Relaxed crystal structures

AgZn2InTe4 (I-42m), relaxed in HSEsol:
{"group": "I-42m", "cell": {"a": 6.238, "c": 12.454}, "sites": [["Ag", "2a", 0, 0, 0], ["Zn", "4d", 0, 0.5, 0.25], ["In", "2b", 0, 0, 0.5], ["Te", "8i", 0.2478, 0.2478, 0.1327]]}

Ag4PbZn7In4Te16 (I-4), relaxed in HSEsol:
{"group": "I-4", "cell": {"a": 8.934, "c": 25.083}, "sites": [["Ag", "8g", 0.2361, 0.2467, 0.372], ["Pb", "2a", 0, 0, 0], ["Zn", "2b", 0, 0, 0.5], ["Zn", "2c", 0, 0.5, 0.25], ["Zn", "2d", 0, 0.5, 0.75], ["Zn", "4e", 0, 0, 0.2442], ["Zn", "4f", 0, 0.5, 0.5012], ["In", "8g", 0.241, 0.2419, 0.6278], ["Te", "8g", 0.0003, 0.2501, 0.4424], ["Te", "8g", 0.0007, 0.2547, 0.1898], ["Te", "8g", 0.0032, 0.2784, 0.9304], ["Te", "8g", 0.0042, 0.757, 0.6958]]}

Ag4BiZn7In4Te16 (I-4), relaxed in HSEsol:
{"group": "I-4", "cell": {"a": 8.927, "c": 25.186}, "sites": [["Ag", "8g", 0.2372, 0.2481, 0.3724], ["Bi", "2a", 0, 0, 0], ["Zn", "2b", 0, 0, 0.5], ["Zn", "2c", 0, 0.5, 0.25], ["Zn", "2d", 0, 0.5, 0.75], ["Zn", "4e", 0, 0, 0.2457], ["Zn", "4f", 0, 0.5, 0.0019], ["In", "8g", 0.2421, 0.2427, 0.628], ["Te", "8g", 0.0005, 0.249, 0.4419], ["Te", "8g", 0.0008, 0.7466, 0.1901], ["Te", "8g", 0.0049, 0.2787, 0.9327], ["Te", "8g", 0.0058, 0.7551, 0.695]]}

Ag4Zn7In4GeTe16 (I-4), relaxed in HSEsol:
{"group": "I-4", "cell": {"a": 8.886, "c": 25.005}, "sites": [["Ag", "8g", 0.2434, 0.2513, 0.1236], ["Zn", "2a", 0, 0, 0], ["Zn", "2b", 0, 0, 0.5], ["Zn", "2c", 0, 0.5, 0.25], ["Zn", "4e", 0, 0, 0.2501], ["Zn", "4f", 0, 0.5, 0.5033], ["In", "8g", 0.244, 0.2547, 0.3767], ["Ge", "2d", 0, 0.5, 0.75], ["Te", "8g", 0.0002, 0.7527, 0.9404], ["Te", "8g", 0.0013, 0.2503, 0.1918], ["Te", "8g", 0.0019, 0.2343, 0.686], ["Te", "8g", 0.0042, 0.7461, 0.4439]]}

NaAg4Zn7In4Te16 (I-4), relaxed in HSEsol:
{"group": "I-4", "cell": {"a": 8.856, "c": 25.154}, "sites": [["Na", "2a", 0, 0, 0], ["Ag", "8g", 0.2421, 0.2463, 0.3727], ["Zn", "2b", 0, 0, 0.5], ["Zn", "2c", 0, 0.5, 0.25], ["Zn", "2d", 0, 0.5, 0.75], ["Zn", "4e", 0, 0, 0.2447], ["Zn", "4f", 0, 0.5, 0.5022], ["In", "8g", 0.2409, 0.2475, 0.6257], ["Te", "8g", 0.0007, 0.2543, 0.1896], ["Te", "8g", 0.0019, 0.2504, 0.4419], ["Te", "8g", 0.0039, 0.7562, 0.695], ["Te", "8g", 0.0049, 0.2682, 0.9341]]}

Ag4Zn7In4AsTe16 (I-4), relaxed in HSEsol:
{"group": "I-4", "cell": {"a": 8.949, "c": 24.609}, "sites": [["Ag", "8g", 0.249, 0.2502, 0.1241], ["Zn", "2a", 0, 0, 0], ["Zn", "2b", 0, 0, 0.5], ["Zn", "2c", 0, 0.5, 0.25], ["Zn", "4e", 0, 0, 0.2454], ["Zn", "4f", 0, 0.5, 0.5012], ["In", "8g", 0.2458, 0.2489, 0.3753], ["As", "2d", 0, 0.5, 0.75], ["Te", "8g", -0.0001, 0.7501, 0.9406], ["Te", "8g", 0.0011, 0.2528, 0.1902], ["Te", "8g", 0.0042, 0.2314, 0.6909], ["Te", "8g", 0.0031, 0.7492, 0.4426]]}

Ag4CdZn7In4Te16 (I-4), relaxed in HSEsol:
{"group": "I-4", "cell": {"a": 8.865, "c": 24.965}, "sites": [["Ag", "8g", 0.2446, 0.2518, 0.1237], ["Zn", "2a", 0, 0, 0], ["Zn", "2b", 0, 0, 0.5], ["Zn", "2c", 0, 0.5, 0.25], ["Zn", "4e", 0, 0, 0.2503], ["Zn", "4f", 0, 0.5, 0.5021], ["In", "8g", 0.2469, 0.2529, 0.3759], ["Cd", "2d", 0, 0.5, 0.75], ["Te", "8g", 0.0012, 0.7517, 0.9408], ["Te", "8g", 0.0016, 0.25, 0.1917], ["Te", "8g", 0.0032, 0.2393, 0.6876], ["Te", "8g", 0.0023, 0.7475, 0.443]]}

Ag4Zn7In4SnTe16 (I-4), relaxed in HSEsol:
{"group": "I-4", "cell": {"a": 8.92, "c": 25.11}, "sites": [["Ag", "8g", 0.2373, 0.2529, 0.1224], ["Zn", "2a", 0, 0, 0], ["Zn", "2b", 0, 0, 0.5], ["Zn", "2c", 0, 0.5, 0.25], ["Zn", "4e", 0, 0, 0.251], ["Zn", "4f", 0, 0.5, 0.5054], ["In", "8g", 0.2411, 0.2577, 0.3777], ["Sn", "2d", 0, 0.5, 0.75], ["Te", "8g", 0.0005, 0.2456, 0.9398], ["Te", "8g", 0.0003, 0.25, 0.1923], ["Te", "8g", 0.0027, 0.2239, 0.6814], ["Te", "8g", 0.0047, 0.7434, 0.4455]]}

LiAg4Zn7In4Te16 (I-4), relaxed in HSEsol:
{"group": "I-4", "cell": {"a": 8.813, "c": 24.925}, "sites": [["Li", "2a", 0, 0, 0], ["Ag", "8g", 0.2478, 0.2498, 0.3749], ["Zn", "2b", 0, 0, 0.5], ["Zn", "2c", 0, 0.5, 0.25], ["Zn", "2d", 0, 0.5, 0.75], ["Zn", "4e", 0, 0, 0.2479], ["Zn", "4f", 0, 0.5, 0.0032], ["In", "8g", 0.2458, 0.7481, 0.3759], ["Te", "8g", 0.0012, 0.2516, 0.8098], ["Te", "8g", 0.0032, 0.2477, 0.3074], ["Te", "8g", 0.0031, 0.7484, 0.0595], ["Te", "8g", 0.003, 0.7489, 0.5582]]}

Ag4MgZn7In4Te16 (I-4), relaxed in HSEsol:
{"group": "I-4", "cell": {"a": 8.862, "c": 24.937}, "sites": [["Ag", "8g", 0.2466, 0.2489, 0.3742], ["Mg", "2a", 0, 0, 0], ["Zn", "2b", 0, 0, 0.5], ["Zn", "2c", 0, 0.5, 0.25], ["Zn", "2d", 0, 0.5, 0.75], ["Zn", "4e", 0, 0, 0.2482], ["Zn", "4f", 0, 0.5, 0.5004], ["In", "8g", 0.2467, 0.2469, 0.6259], ["Te", "8g", 0.0014, 0.2588, 0.9384], ["Te", "8g", 0.0012, 0.7485, 0.1908], ["Te", "8g", 0.0021, 0.25, 0.4417], ["Te", "8g", 0.0031, 0.7522, 0.6928]]}

Ag4Zn7BeIn4Te16 (I-4), relaxed in HSEsol:
{"group": "I-4", "cell": {"a": 8.77, "c": 24.834}, "sites": [["Ag", "8g", 0.2434, 0.2523, 0.6265], ["Zn", "2a", 0, 0, 0], ["Zn", "2b", 0, 0, 0.5], ["Zn", "2c", 0, 0.5, 0.25], ["Zn", "4e", 0, 0, 0.2496], ["Zn", "4f", 0, 0.5, 0.0027], ["Be", "2d", 0, 0.5, 0.75], ["In", "8g", 0.2456, 0.2536, 0.8739], ["Te", "8g", 0.0011, 0.2631, 0.6957], ["Te", "8g", 0.0017, 0.7531, 0.4393], ["Te", "8g", 0.0031, 0.25, 0.191], ["Te", "8g", 0.0037, 0.7479, 0.9422]]}

Ag4Zn7In4SbTe16 (I-4), relaxed in HSEsol:
{"group": "I-4", "cell": {"a": 8.916, "c": 25.149}, "sites": [["Ag", "8g", 0.2396, 0.2515, 0.1227], ["Zn", "2a", 0, 0, 0], ["Zn", "2b", 0, 0, 0.5], ["Zn", "2c", 0, 0.5, 0.25], ["Zn", "4e", 0, 0, 0.2475], ["Zn", "4f", 0, 0.5, 0.5039], ["In", "8g", 0.2422, 0.2562, 0.3777], ["Sb", "2d", 0, 0.5, 0.75], ["Te", "8g", 0.0005, 0.7529, 0.9402], ["Te", "8g", 0.0009, 0.2515, 0.1916], ["Te", "8g", 0.0045, 0.2231, 0.6841], ["Te", "8g", 0.0058, 0.7455, 0.4447]]}

Ag4Zn7In4SnTe16 (P1), no spin, relaxed in HSEsol:
{"group": "P1", "cell": {"a": 8.862, "b": 8.868, "c": 14.075, "alpha": 70.79, "beta": 72.74, "gamma": 91.09}, "sites": [["Sn", "1a", 0.2201, 0.6924, 0.4997], ["Ag", "1a", 0.1223, 0.1208, 0.2529], ["Ag", "1a", 0.6746, 0.6249, 0.235], ["Ag", "1a", 0.3677, 0.8754, 0.7515], ["Ag", "1a", 0.8696, 0.3759, 0.7497], ["In", "1a", 0.8538, 0.8923, 0.7626], ["In", "1a", 0.38, 0.3693, 0.7498], ["In", "1a", 0.6264, 0.124, 0.2487], ["In", "1a", 0.1324, 0.6128, 0.2441], ["Zn", "1a", 0.001, -0.0018, 0.0007], ["Zn", "1a", 0.4965, 0.4999, 0.0003], ["Zn", "1a", 0.7509, 0.2532, 0.5001], ["Zn", "1a", 0.7425, 0.7578, 0.502], ["Zn", "1a", 0.2523, 0.2335, 0.4974], ["Zn", "1a", 0.4893, 0.9993, 0.0082], ["Zn", "1a", 0.0041, 0.4947, 0.9897], ["Te", "1a", 0.0618, 0.3053, 0.8758], ["Te", "1a", 0.0561, 0.811, 0.8837], ["Te", "1a", 0.1854, 0.9393, 0.1232], ["Te", "1a", 0.694, 0.9416, 0.117], ["Te", "1a", 0.8103, 0.0657, 0.383], ["Te", "1a", 0.8219, 0.5646, 0.3859], ["Te", "1a", 0.4447, 0.19, 0.6156], ["Te", "1a", 0.9471, 0.2037, 0.6146], ["Te", "1a", 0.3549, 0.5131, 0.3448], ["Te", "1a", 0.3095, 0.0424, 0.3824], ["Te", "1a", 0.8916, 0.6998, 0.6423], ["Te", "1a", 0.4395, 0.6926, 0.6214], ["Te", "1a", 0.5595, 0.3066, 0.8863], ["Te", "1a", 0.5395, 0.8141, 0.8919], ["Te", "1a", 0.1878, 0.4327, 0.1113], ["Te", "1a", 0.7023, 0.4406, 0.1083]]}

CaAg4Zn7In4Te16 (I-4), no spin, relaxed in HSEsol:
{"group": "I-4", "cell": {"a": 8.923, "c": 25.043}, "sites": [["Ag", "8g", 0.2394, 0.247, 0.3727], ["Ca", "2a", 0, 0, 0], ["Zn", "2b", 0, 0, 0.5], ["Zn", "2c", 0, 0.5, 0.25], ["Zn", "2d", 0, 0.5, 0.75], ["Zn", "4e", 0, 0, 0.245], ["Zn", "4f", 0, 0.5, 0.5018], ["In", "8g", 0.2417, 0.2418, 0.6275], ["Te", "8g", 0.0002, 0.2541, 0.1899], ["Te", "8g", 0.0014, 0.2504, 0.4423], ["Te", "8g", 0.0011, 0.2726, 0.9323], ["Te", "8g", 0.0044, 0.7561, 0.6952]]}

Ag4Zn7In4SnTe16 (I-4), relaxed in HSE06:
{"group": "I-4", "cell": {"a": 9.048, "c": 25.387}, "sites": [["Ag", "8g", 0.2378, 0.2525, 0.1225], ["Zn", "2a", 0, 0, 0], ["Zn", "2b", 0, 0, 0.5], ["Zn", "2c", 0, 0.5, 0.25], ["Zn", "4e", 0, 0, 0.2511], ["Zn", "4f", 0, 0.5, 0.505], ["In", "8g", 0.2413, 0.2576, 0.3777], ["Sn", "2d", 0, 0.5, 0.75], ["Te", "8g", 0.0013, 0.2246, 0.6816], ["Te", "8g", 0.0009, 0.7501, 0.1922], ["Te", "8g", 0.0017, 0.2459, 0.9399], ["Te", "8g", 0.0036, 0.7437, 0.4453]]}
